Relaxed structures from a DFT study of these cases:
- tetrakis(dimethylamido)hafnium adsorbed on a full inhibitor layer of trimethoxy(propyl)silane (bound by Si(nPr)(OMe)3 → SiC6H15O3* + ½ H2; 1.8 per nm²) on bare Pt(111)
- the reaction Hf(NMe2)4 → C8H23HfN4* + H* (by C-H scission; Hf(NMe2)4 = tetrakis(dimethylamido)hafnium) at a full inhibitor layer of trimethoxy(propyl)silane (bound by Si(nPr)(OMe)3 → SiC6H15O3* + ½ H2; 1.8 per nm²) on bare Pt(111)
- the reaction Hf(NMe2)4 → Hf(NMe2)3* + NMe2* (Hf(NMe2)4 = tetrakis(dimethylamido)hafnium) at a full inhibitor layer of trimethoxy(propyl)silane (bound by Si(nPr)(OMe)3 → SiC6H15O3* + ½ H2; 1.8 per nm²) on bare Pt(111)
- the reaction [C6H15O3Si]* + Hf(NMe2)4 → NMe2* + [C6H15O3Si]Hf(NMe2)3* (Hf(NMe2)4 = tetrakis(dimethylamido)hafnium) at a full inhibitor layer of trimethoxy(propyl)silane (bound by Si(nPr)(OMe)3 → SiC6H15O3* + ½ H2; 1.8 per nm²) on bare Pt(111)
- tetrakis(dimethylamido)hafnium adsorbed on a full inhibitor layer of trimethoxy(propyl)silane (bound by Si(nPr)(OMe)3 → SiC6H15O3* + ½ H2; 1.8 per nm²), less one molecule per cell, on bare Pt(111)
- the reaction Hf(NMe2)4 → C8H23HfN4* + H* (by C-H scission; Hf(NMe2)4 = tetrakis(dimethylamido)hafnium) at a full inhibitor layer of trimethoxy(propyl)silane (bound by Si(nPr)(OMe)3 → SiC6H15O3* + ½ H2; 1.8 per nm²), less one molecule per cell, on bare Pt(111)

They can include metastable forms and reference structures, such as a clean host or a free molecule. Learned potentials proposed many of the starting structures, and made any amorphous part.

A slab (C26H69HfN4O9Pt100Si3), relaxed in r2SCAN+rVV10 with the first 50 atoms held:
212
Lattice="13.878 0 0 -6.939 12.0187 0 0 0 30" pbc="T T F"
Pt 0 1.602 6
Pt 2.776 1.602 6
Pt 5.551 1.602 6
Pt 8.327 1.602 6
Pt 11.102 1.602 6
Pt -1.388 4.006 6
Pt 1.388 4.006 6
Pt 4.163 4.006 6
Pt 6.939 4.006 6
Pt 9.715 4.006 6
Pt -2.776 6.41 6
Pt 0 6.41 6
Pt 2.776 6.41 6
Pt 5.551 6.41 6
Pt 8.327 6.41 6
Pt -4.163 8.814 6
Pt -1.388 8.814 6
Pt 1.388 8.814 6
Pt 4.163 8.814 6
Pt 6.939 8.814 6
Pt -5.551 11.217 6
Pt -2.776 11.217 6
Pt 0 11.217 6
Pt 2.776 11.217 6
Pt 5.551 11.217 6
Pt 1.388 0.801 8.266
Pt 4.163 0.801 8.266
Pt 6.939 0.801 8.266
Pt 9.715 0.801 8.266
Pt 12.49 0.801 8.266
Pt 0 3.205 8.266
Pt 2.776 3.205 8.266
Pt 5.551 3.205 8.266
Pt 8.327 3.205 8.266
Pt 11.102 3.205 8.266
Pt -1.388 5.609 8.266
Pt 1.388 5.609 8.266
Pt 4.163 5.609 8.266
Pt 6.939 5.609 8.266
Pt 9.715 5.609 8.266
Pt -2.776 8.012 8.266
Pt 0 8.012 8.266
Pt 2.776 8.012 8.266
Pt 5.551 8.012 8.266
Pt 8.327 8.012 8.266
Pt -4.163 10.416 8.266
Pt -1.388 10.416 8.266
Pt 1.388 10.416 8.266
Pt 4.163 10.416 8.266
Pt 6.939 10.416 8.266
Pt 2.762 0.007 10.536
Pt 5.548 0 10.506
Pt -1.367 2.415 10.494
Pt 1.404 2.375 10.548
Pt 6.934 2.382 10.495
Pt 9.741 2.395 10.484
Pt 2.781 4.79 10.494
Pt 5.543 4.791 10.492
Pt 8.332 4.796 10.481
Pt -4.113 7.198 10.544
Pt 1.349 7.187 10.527
Pt 4.159 7.218 10.478
Pt 6.953 7.213 10.474
Pt -5.526 9.606 10.498
Pt -2.764 9.606 10.497
Pt -0.022 9.594 10.493
Pt 2.773 9.612 10.494
Pt 5.566 9.63 10.534
Pt 1.416 12.002 10.496
Pt 4.146 2.374 10.558
Pt -2.765 4.826 10.557
Pt 0.009 4.809 10.554
Pt -1.386 7.154 10.649
Pt 4.206 11.997 10.56
Pt 6.921 11.997 10.55
Pt 6.95 3.999 12.749
Pt 2.799 6.392 12.743
Pt 8.31 6.397 12.731
Pt 1.391 8.832 12.738
Pt 4.16 8.783 12.75
Pt -0.004 1.573 12.782
Pt 5.58 1.58 12.802
Pt 8.357 1.59 12.753
Pt 11.119 1.587 12.777
Pt -1.393 3.97 12.8
Pt 1.396 3.983 12.771
Pt 4.177 3.998 12.786
Pt 9.718 3.977 12.76
Pt 5.556 6.394 12.756
Pt -4.168 8.814 12.793
Pt -1.399 8.805 12.8
Pt 6.952 8.778 12.765
Pt -5.537 11.196 12.784
Pt -2.766 11.188 12.782
Pt 0.007 11.208 12.763
Pt 2.795 11.213 12.794
Pt 2.796 1.574 13.022
Pt 0.013 6.414 13.025
Pt -2.831 6.414 13.107
Pt 5.574 11.145 13.072
H 9.565 4.49 15.042
H 7.887 6.297 14.952
N 0.272 6.431 15.045
H 4.185 8.518 14.975
H 0.651 1.264 15.124
C 2.807 1.389 15.11
H 1.305 8.275 15.089
H 6.679 8.948 15.142
H 1.416 4.656 15.161
C -3.029 6.225 15.18
H 2.359 6.854 15.163
H -0.305 9.509 15.226
C 5.778 10.929 15.155
H 3.027 0.324 15.252
O 5.653 1.737 15.335
H 6.712 11.48 15.325
H 7.698 1.794 15.384
H 6.928 3.382 15.388
H -0.34 4.436 15.354
H -2.081 5.724 15.411
H -1.88 10.288 15.424
H 0.935 11.528 15.367
O 2.952 11.699 15.362
O 3.996 3.941 15.54
H 5.22 5.585 15.504
C 1.373 7.256 15.488
H 1.266 2.798 15.639
C 0.492 5.109 15.581
H -5.097 10.597 15.596
C 1.446 1.728 15.726
C 9.689 5.349 15.723
C 5.953 9.526 15.745
Si 4.195 2.352 15.837
C 6.857 2.362 15.786
H 10.062 2.403 15.763
H 11.506 3.417 15.756
O -4.163 8.811 15.793
O 11.892 1.435 15.947
C 8.322 5.988 15.916
C 4.692 8.704 15.938
C -1.071 9.778 15.951
Si 4.455 11.902 15.988
C 1.77 11.343 16.051
C 11.052 2.537 16.213
C 4.591 5.038 16.215
Si -3.018 7.758 16.175
H 1.786 10.28 16.313
H 7.631 5.27 16.363
H 4.928 7.728 16.366
C -4.566 10.038 16.371
H 8.328 6.882 16.542
H 3.797 5.702 16.568
H 1.377 7.304 16.587
O -1.574 8.57 16.586
H 3.978 9.206 16.597
H 10.021 4.915 16.678
H 0.631 5.168 16.674
H 6.428 9.652 16.731
H -0.663 10.413 16.741
H -3.708 10.627 16.712
H 6.895 2.38 16.882
H 1.646 11.934 16.964
H 5.186 4.71 17.073
C 1.255 1.313 17.185
H -5.239 9.858 17.215
H 1.416 0.24 17.326
H 10.944 2.697 17.295
H 0.228 1.531 17.483
O 4.294 2.29 17.492
H -1.751 5.086 17.611
O 4.204 11.478 17.572
H 5.473 0.579 17.673
O -3.091 7.348 17.84
H 1.933 1.849 17.852
H 3.796 0.424 18.248
C 4.651 1.107 18.174
H 2.871 7.95 18.3
H -0.581 4.07 18.448
H 9.465 5.84 18.402
H 6.108 11.272 18.397
C -1.35 4.841 18.596
Hf -1.003 7.921 18.596
H 2.117 10.233 18.596
C 5.135 11.734 18.602
H 12.233 0.79 18.739
C 9.762 6.844 18.7
H 8.894 7.505 18.669
H 1.833 6.61 18.817
N 0.926 8.507 18.932
H -3.486 9.688 18.914
C 2.096 7.649 19.018
H 0.454 10.557 19.125
H 4.97 1.37 19.185
H -2.16 4.386 19.189
N -0.805 6.015 19.25
C 1.304 9.879 19.241
H 4.741 11.315 19.531
H -3.706 6.824 19.71
C -3.071 9.794 19.918
H 2.547 7.703 20.021
N -1.811 9.088 20.046
H -2.944 10.869 20.112
H 1.656 9.964 20.281
H 0.587 4.934 20.413
C -0.216 5.675 20.53
H -3.823 9.425 20.633
H 0.215 6.558 21.007
H -0.96 5.247 21.217
H -0.263 8.808 21.436
C -1.238 9.291 21.362
H -1.1 10.362 21.572
H -1.885 8.883 22.152

A slab (C26H69HfN4O9Pt100Si3), relaxed in r2SCAN+rVV10 with the first 50 atoms held:
212
Lattice="13.878 0 0 -6.939 12.0187 0 0 0 30" pbc="T T F"
Pt 0 1.602 6
Pt 2.776 1.602 6
Pt 5.551 1.602 6
Pt 8.327 1.602 6
Pt 11.102 1.602 6
Pt -1.388 4.006 6
Pt 1.388 4.006 6
Pt 4.163 4.006 6
Pt 6.939 4.006 6
Pt 9.715 4.006 6
Pt -2.776 6.41 6
Pt 0 6.41 6
Pt 2.776 6.41 6
Pt 5.551 6.41 6
Pt 8.327 6.41 6
Pt -4.163 8.814 6
Pt -1.388 8.814 6
Pt 1.388 8.814 6
Pt 4.163 8.814 6
Pt 6.939 8.814 6
Pt -5.551 11.217 6
Pt -2.776 11.217 6
Pt 0 11.217 6
Pt 2.776 11.217 6
Pt 5.551 11.217 6
Pt 1.388 0.801 8.266
Pt 4.163 0.801 8.266
Pt 6.939 0.801 8.266
Pt 9.715 0.801 8.266
Pt 12.49 0.801 8.266
Pt 0 3.205 8.266
Pt 2.776 3.205 8.266
Pt 5.551 3.205 8.266
Pt 8.327 3.205 8.266
Pt 11.102 3.205 8.266
Pt -1.388 5.609 8.266
Pt 1.388 5.609 8.266
Pt 4.163 5.609 8.266
Pt 6.939 5.609 8.266
Pt 9.715 5.609 8.266
Pt -2.776 8.012 8.266
Pt 0 8.012 8.266
Pt 2.776 8.012 8.266
Pt 5.551 8.012 8.266
Pt 8.327 8.012 8.266
Pt -4.163 10.416 8.266
Pt -1.388 10.416 8.266
Pt 1.388 10.416 8.266
Pt 4.163 10.416 8.266
Pt 6.939 10.416 8.266
Pt 2.763 0.013 10.541
Pt 5.541 0.014 10.501
Pt 8.355 0.002 10.487
Pt -1.366 2.414 10.502
Pt 1.406 2.361 10.525
Pt 6.938 2.397 10.494
Pt 9.746 2.409 10.484
Pt 0.011 4.809 10.523
Pt 2.782 4.805 10.513
Pt 5.542 4.802 10.497
Pt 8.337 4.815 10.482
Pt -4.103 7.211 10.549
Pt 1.363 7.203 10.514
Pt 6.932 7.214 10.482
Pt -5.533 9.606 10.5
Pt -2.768 9.616 10.497
Pt -0.027 9.616 10.477
Pt 2.784 9.626 10.477
Pt 5.558 9.625 10.528
Pt 4.146 2.386 10.56
Pt -2.76 4.84 10.552
Pt 4.104 7.191 10.575
Pt 4.218 12.011 10.558
Pt 6.925 11.993 10.553
Pt -1.361 7.159 10.672
Pt 1.394 3.905 12.697
Pt 6.96 4.032 12.75
Pt 8.331 6.426 12.738
Pt 1.385 8.931 12.69
Pt -0.013 1.569 12.798
Pt 5.594 1.616 12.8
Pt 8.371 1.623 12.755
Pt 11.114 1.612 12.795
Pt -1.381 3.999 12.787
Pt 4.184 4.014 12.786
Pt 9.732 4.013 12.76
Pt 5.558 6.419 12.782
Pt -4.17 8.844 12.796
Pt 4.17 8.838 12.762
Pt 6.95 8.803 12.768
Pt -1.411 8.883 12.816
Pt -5.54 11.219 12.79
Pt -2.769 11.223 12.784
Pt 0.01 11.268 12.757
Pt 2.801 11.256 12.77
Pt 2.762 6.445 12.909
Pt -0.015 6.524 12.945
Pt 2.821 1.577 13.07
Pt -2.785 6.463 13.122
Pt 5.556 11.188 13.094
N 1.383 6.402 14.517
H 1.147 4.311 14.735
H 8.028 5.964 14.925
H 1.589 8.479 14.883
H 9.899 4.475 15.121
H 4.276 8.584 15.051
H 6.787 9.047 15.112
C 2.923 1.41 15.162
C -2.868 6.319 15.202
H -0.314 9.592 15.157
C 5.831 10.994 15.163
H 3.15 0.343 15.281
H 0.77 1.293 15.262
O 5.785 1.682 15.349
H 1.287 11.535 15.294
H 6.783 11.535 15.266
H 7.84 1.691 15.37
H 7.104 3.295 15.396
C 1.258 5.214 15.355
H -1.882 5.879 15.417
C 1.509 7.534 15.436
H -1.819 10.471 15.445
H 5.56 5.471 15.473
H -1.8 3.486 15.567
O 4.201 3.933 15.566
H -5.059 10.678 15.594
O -4.138 8.878 15.739
C 6.065 9.598 15.745
O 10.056 0.267 15.801
C 1.588 1.726 15.85
C 7.015 2.274 15.784
H 1.404 2.799 15.829
C 9.934 5.362 15.771
Si 4.352 2.337 15.863
H 10.554 2.641 15.883
C 8.511 5.883 15.912
C -1.012 9.918 15.927
H 2.424 10.318 15.881
H 2.139 5.088 15.991
H 0.358 5.3 15.979
H 2.411 7.412 16.045
C 4.847 8.731 15.983
C 2.084 11.349 16.022
H 0.632 7.568 16.097
Si 11.64 0.049 16.159
O 12.286 1.544 16.162
C 11.583 2.761 16.225
C 4.889 5 16.199
Si -2.964 7.874 16.163
H 5.143 7.74 16.334
H 8.43 6.873 16.363
C -4.528 10.095 16.351
H 7.912 5.188 16.506
H 4.156 5.744 16.524
O -1.556 8.742 16.611
H 10.289 5 16.746
H 4.188 9.179 16.731
H 6.563 9.744 16.714
H -0.513 10.52 16.686
H -3.663 10.668 16.699
H 7.072 2.279 16.88
H 1.683 11.457 17.037
H 5.45 4.654 17.072
H -5.196 9.9 17.194
C 1.457 1.254 17.3
H 11.581 3.142 17.255
H 1.638 0.181 17.401
O 4.466 2.28 17.518
H 0.436 1.439 17.642
H 5.636 0.56 17.661
O 4.759 11.45 17.699
H -1.56 5.424 17.771
O -3.102 7.519 17.843
H 2.149 1.779 17.96
H 2.425 9.571 18.123
C 4.871 1.121 18.212
H -0.048 4.647 18.244
H 1.85 7.908 18.332
H 4.017 0.458 18.396
H 9.527 5.956 18.419
H 8.787 7.575 18.439
H 10.244 0.68 18.53
C -0.899 5.231 18.619
C 9.696 7.008 18.639
Hf -1.158 8.292 18.729
C 11.206 0.21 18.772
C 1.88 8.897 18.793
H 11.916 1.001 19.04
H -3.641 10.039 19.004
N 0.536 9.377 19.081
H 1.068 11.433 19.082
H 5.288 1.418 19.178
N -0.46 6.468 19.243
H -1.445 4.592 19.33
H 4.124 11.579 19.639
H -3.892 7.132 19.682
H 2.472 8.819 19.718
C 0.594 10.676 19.724
H 1.359 5.651 19.937
H -0.408 11.027 19.978
C -3.385 9.943 20.063
N -2.22 9.105 20.246
C 0.487 6.205 20.31
H -3.221 10.958 20.454
H -4.269 9.537 20.579
H 0.844 7.137 20.748
H 1.187 10.633 20.651
H 0.031 5.601 21.108
C -1.852 8.99 21.641
H -0.96 8.37 21.755
H -1.635 9.974 22.082
H -2.657 8.534 22.236

A slab (C18H45O9Pt100Si3), relaxed in r2SCAN+rVV10 with the first 50 atoms held:
175
Lattice="13.878 0 0 -6.939 12.0187 0 0 0 27.5" pbc="T T F"
Pt 0 1.602 6
Pt 2.776 1.602 6
Pt 5.551 1.602 6
Pt 8.327 1.602 6
Pt 11.102 1.602 6
Pt -1.388 4.006 6
Pt 1.388 4.006 6
Pt 4.163 4.006 6
Pt 6.939 4.006 6
Pt 9.715 4.006 6
Pt -2.776 6.41 6
Pt 0 6.41 6
Pt 2.776 6.41 6
Pt 5.551 6.41 6
Pt 8.327 6.41 6
Pt -4.163 8.814 6
Pt -1.388 8.814 6
Pt 1.388 8.814 6
Pt 4.163 8.814 6
Pt 6.939 8.814 6
Pt -5.551 11.217 6
Pt -2.776 11.217 6
Pt 0 11.217 6
Pt 2.776 11.217 6
Pt 5.551 11.217 6
Pt 1.388 0.801 8.266
Pt 4.163 0.801 8.266
Pt 6.939 0.801 8.266
Pt 9.715 0.801 8.266
Pt 12.49 0.801 8.266
Pt 0 3.205 8.266
Pt 2.776 3.205 8.266
Pt 5.551 3.205 8.266
Pt 8.327 3.205 8.266
Pt 11.102 3.205 8.266
Pt -1.388 5.609 8.266
Pt 1.388 5.609 8.266
Pt 4.163 5.609 8.266
Pt 6.939 5.609 8.266
Pt 9.715 5.609 8.266
Pt -2.776 8.012 8.266
Pt 0 8.012 8.266
Pt 2.776 8.012 8.266
Pt 5.551 8.012 8.266
Pt 8.327 8.012 8.266
Pt -4.163 10.416 8.266
Pt -1.388 10.416 8.266
Pt 1.388 10.416 8.266
Pt 4.163 10.416 8.266
Pt 6.939 10.416 8.266
Pt 2.775 0.023 10.529
Pt 5.564 0.003 10.507
Pt -1.379 2.407 10.498
Pt 1.406 2.385 10.543
Pt 6.943 2.382 10.503
Pt 9.742 2.396 10.487
Pt -2.772 4.831 10.542
Pt 0.006 4.798 10.495
Pt 2.788 4.8 10.514
Pt 5.542 4.795 10.499
Pt 8.332 4.797 10.483
Pt -4.143 7.205 10.547
Pt 1.372 7.2 10.501
Pt 4.161 7.226 10.497
Pt 6.949 7.214 10.479
Pt -5.533 9.614 10.494
Pt -2.765 9.614 10.515
Pt -0.014 9.589 10.509
Pt 2.775 9.609 10.505
Pt 5.555 9.633 10.542
Pt 1.422 11.998 10.493
Pt 6.92 12.004 10.536
Pt 4.159 2.392 10.565
Pt -1.413 7.197 10.568
Pt 4.199 11.996 10.568
Pt 6.959 4.001 12.748
Pt -0.005 1.59 12.77
Pt 5.585 1.579 12.805
Pt 8.373 1.572 12.759
Pt 11.116 1.574 12.793
Pt -1.389 3.988 12.786
Pt 1.367 4.026 12.773
Pt 4.169 4.032 12.812
Pt 9.716 3.967 12.771
Pt 0.004 6.388 12.795
Pt 2.767 6.418 12.786
Pt 5.546 6.415 12.757
Pt 8.299 6.391 12.754
Pt -4.182 8.806 12.79
Pt -1.376 8.781 12.824
Pt 1.405 8.796 12.786
Pt 4.153 8.794 12.792
Pt 6.936 8.794 12.763
Pt -5.532 11.22 12.758
Pt -2.764 11.207 12.764
Pt 0.031 11.202 12.759
Pt 2.788 11.194 12.812
Pt 2.776 1.611 12.991
Pt -2.826 6.371 13.021
Pt 5.564 11.175 13.068
H 8.096 6.483 15.03
H 6.975 9.111 15.002
C 2.731 1.648 15.08
H 0.595 1.976 15.085
C -2.89 6.28 15.11
C 5.995 11.049 15.111
H 6.935 11.627 15.148
O 5.632 1.634 15.218
O 4.27 4.008 15.223
H 9.72 4.534 15.157
H 4.454 8.633 15.168
O -1.389 8.725 15.169
H 7.664 1.352 15.33
H -1.934 5.779 15.318
H 2.714 0.59 15.355
H 7.153 3.047 15.449
H 11.783 3.536 15.377
H 1.519 3.411 15.465
H 5.539 5.607 15.481
H -0.484 10.546 15.461
C 1.477 2.327 15.642
O -4.056 8.868 15.567
H 0.568 9.119 15.601
H 2.422 10.234 15.614
H -4.958 10.694 15.555
H -3.186 10.762 15.603
Si 4.265 2.444 15.712
C 6.297 9.666 15.687
C 6.911 2.022 15.753
C 9.871 5.446 15.757
H 3.816 5.93 15.766
Si -2.703 7.966 15.813
C -0.416 9.523 15.844
O 12.258 1.625 15.872
C 4.619 5.207 15.917
O 10.186 0.079 15.965
C 8.515 6.098 15.975
C 5.111 8.788 16.039
C -4.068 10.229 15.982
Si 11.813 0.086 16.139
H 10.447 2.612 16.095
C 11.523 2.797 16.142
H 7.805 5.365 16.367
H 5.452 7.805 16.37
C 2.404 11.034 16.362
H 1.386 11.421 16.437
H 6.895 9.823 16.597
H 10.252 5.096 16.729
H 8.552 6.943 16.664
H 6.902 1.945 16.844
H 4.519 9.229 16.843
H -0.587 9.494 16.921
H 4.755 5 16.981
C 1.226 2.04 17.123
H 11.785 3.196 17.129
H -4.104 10.305 17.076
H 1.17 0.961 17.306
O 4.397 2.527 17.348
H 2.7 10.626 17.336
H 0.267 2.467 17.421
O -2.367 7.972 17.42
H 5.12 0.582 17.63
O 5.206 11.651 17.692
H 2.004 2.464 17.758
C 4.546 1.36 18.146
H -4.241 8.273 18.284
H 3.567 0.95 18.41
C -3.298 7.747 18.463
H 10.667 0.792 18.608
H -3.511 6.68 18.576
C 11.68 0.409 18.783
H 12.347 1.259 18.964
H 5.071 1.635 19.062
H -2.862 8.115 19.393
H 4.725 11.8 19.676

A slab (C26H69HfN4O9Pt100Si3), relaxed in r2SCAN+rVV10 with the first 50 atoms held:
212
Lattice="13.878 0 0 -6.939 12.0187 0 0 0 30" pbc="T T F"
Pt 0 1.602 6
Pt 2.776 1.602 6
Pt 5.551 1.602 6
Pt 8.327 1.602 6
Pt 11.102 1.602 6
Pt -1.388 4.006 6
Pt 1.388 4.006 6
Pt 4.163 4.006 6
Pt 6.939 4.006 6
Pt 9.715 4.006 6
Pt -2.776 6.41 6
Pt 0 6.41 6
Pt 2.776 6.41 6
Pt 5.551 6.41 6
Pt 8.327 6.41 6
Pt -4.163 8.814 6
Pt -1.388 8.814 6
Pt 1.388 8.814 6
Pt 4.163 8.814 6
Pt 6.939 8.814 6
Pt -5.551 11.217 6
Pt -2.776 11.217 6
Pt 0 11.217 6
Pt 2.776 11.217 6
Pt 5.551 11.217 6
Pt 1.388 0.801 8.266
Pt 4.163 0.801 8.266
Pt 6.939 0.801 8.266
Pt 9.715 0.801 8.266
Pt 12.49 0.801 8.266
Pt 0 3.205 8.266
Pt 2.776 3.205 8.266
Pt 5.551 3.205 8.266
Pt 8.327 3.205 8.266
Pt 11.102 3.205 8.266
Pt -1.388 5.609 8.266
Pt 1.388 5.609 8.266
Pt 4.163 5.609 8.266
Pt 6.939 5.609 8.266
Pt 9.715 5.609 8.266
Pt -2.776 8.012 8.266
Pt 0 8.012 8.266
Pt 2.776 8.012 8.266
Pt 5.551 8.012 8.266
Pt 8.327 8.012 8.266
Pt -4.163 10.416 8.266
Pt -1.388 10.416 8.266
Pt 1.388 10.416 8.266
Pt 4.163 10.416 8.266
Pt 6.939 10.416 8.266
Pt 2.778 0.017 10.549
Pt 5.55 0.006 10.492
Pt -1.37 2.404 10.492
Pt 1.412 2.376 10.549
Pt 6.927 2.414 10.517
Pt 9.74 2.41 10.481
Pt -2.761 4.836 10.528
Pt 0.023 4.8 10.501
Pt 2.791 4.803 10.499
Pt 5.555 4.791 10.535
Pt 8.308 4.796 10.537
Pt -4.127 7.203 10.549
Pt 1.381 7.193 10.502
Pt 4.174 7.22 10.484
Pt 6.959 7.215 10.487
Pt -5.522 9.613 10.498
Pt -2.765 9.625 10.512
Pt -0.011 9.595 10.493
Pt 2.778 9.608 10.498
Pt 5.566 9.635 10.548
Pt 1.409 12.004 10.482
Pt 6.925 11.995 10.548
Pt 4.135 2.388 10.556
Pt -1.396 7.196 10.566
Pt 4.189 11.999 10.559
Pt 8.353 1.581 12.716
Pt 9.771 4.02 12.748
Pt 5.561 6.435 12.749
Pt -0.002 11.204 12.746
Pt 0.012 1.596 12.764
Pt 5.569 1.594 12.768
Pt 11.112 1.608 12.774
Pt -1.354 3.999 12.77
Pt 1.405 4.018 12.781
Pt 4.164 4.013 12.791
Pt 0.01 6.414 12.81
Pt 2.801 6.402 12.781
Pt 8.354 6.432 12.77
Pt -4.148 8.844 12.806
Pt -1.373 8.826 12.817
Pt 1.387 8.797 12.754
Pt 4.168 8.794 12.774
Pt 6.967 8.807 12.772
Pt -5.527 11.221 12.779
Pt -2.749 11.208 12.814
Pt 2.773 11.199 12.789
Pt 6.992 4.011 12.905
Pt -2.756 6.447 13.041
Pt 5.564 11.189 13.049
Pt 2.84 1.618 13.07
H 6.762 0.871 14.891
N 6.852 3.848 14.887
H 0.555 1.819 14.989
C 2.644 1.391 15.125
H 8.399 2.442 15.102
H 5.327 5.265 15.082
H 8.943 6.148 15.149
C -2.786 6.205 15.108
C 5.673 11.229 15.146
H 2.432 0.308 15.155
H -2.622 5.116 15.158
H 4.875 8.478 15.179
H 7.132 9.639 15.191
H 13.311 0.047 15.287
H -4.27 8.605 15.324
O 2.658 11.158 15.293
H 2.069 6.089 15.372
O 0.03 6.191 15.407
H 2.595 9.093 15.358
O 10.739 1.395 15.507
H 1.036 9.928 15.465
H -1.541 2.715 15.558
H 1.45 3.176 15.578
C 8.013 3.349 15.574
H 8.838 4.076 15.623
C 6.246 4.951 15.587
C 1.376 2.09 15.677
H 6.9 5.833 15.681
C 9.757 6.498 15.8
C 2.079 9.956 15.788
C 6.295 9.993 15.81
H -0.942 11.593 15.828
Si 4.059 11.826 15.837
C 6.511 0.535 15.9
C 1.281 6.495 16.013
Si -1.34 6.859 16.043
C 11.442 2.448 16.133
H 3.295 4.283 16.056
H 1.424 7.573 16.09
C 5.363 8.825 16.101
H 10.785 3.319 16.166
C -4.391 7.939 16.19
O -1.182 8.478 16.224
H -3.131 10.495 16.338
Si 3.961 1.465 16.431
H 7.416 0.453 16.494
O 5.652 1.527 16.508
H 5.92 7.975 16.506
H 7.748 3.089 16.618
H 5.987 4.629 16.61
H 8.463 8.055 16.559
H 9.708 5.876 16.709
H 4.584 9.094 16.821
H 6.755 10.317 16.758
H 2.142 9.927 16.881
H -4.765 10.946 16.855
H 1.334 6.055 17.016
H -3.706 8.268 16.974
H 0.793 0.601 17.14
C 0.956 1.681 17.089
C 3.304 4.101 17.132
H 11.719 2.188 17.162
H -0.78 4.406 17.249
C -3.712 10.941 17.15
H -0.78 10.147 17.321
H 0.019 2.172 17.356
O 3.95 2.846 17.414
O 3.684 0.232 17.472
H 2.285 4.076 17.517
C -0.864 9.072 17.475
O 3.948 11.61 17.467
H 3.873 4.887 17.629
O -1.422 6.354 17.619
H 1.687 1.927 17.861
H 7.953 4.842 17.932
H 0.085 8.699 17.872
C -1.344 4.993 17.984
H -3.602 10.328 18.044
H -2.345 4.559 18.081
H 12.805 0.027 18.17
H 6.96 6.265 18.23
H -1.642 8.875 18.217
H 1.428 11.731 18.246
H 9.678 1.766 18.332
C 4.942 11.542 18.466
Hf 5.912 2.544 18.589
C 7.329 5.332 18.68
H 5.176 10.499 18.703
H -0.258 11.749 18.821
N 7.663 1.593 18.932
C 7.683 0.141 18.989
H -0.841 4.915 18.952
C 8.997 2.134 19.111
H 8.985 3.224 19.077
N 6.234 4.48 19.11
H 11.498 0.008 19.368
H 7.969 5.606 19.531
H 3.024 2.786 19.605
H 5.037 6.13 19.674
H 1.079 11.809 19.977
N 4.834 1.837 20.143
H 9.414 1.836 20.084
C 5.417 5.183 20.086
H 2.839 1.138 20.208
C 3.413 2.068 20.326
H 4.566 4.577 20.397
H 5.997 5.431 20.986
H 6.407 0.86 21.138
H -2.07 11.988 21.141
C 5.327 0.969 21.197
H 3.21 2.46 21.333
H 5.083 1.383 22.185
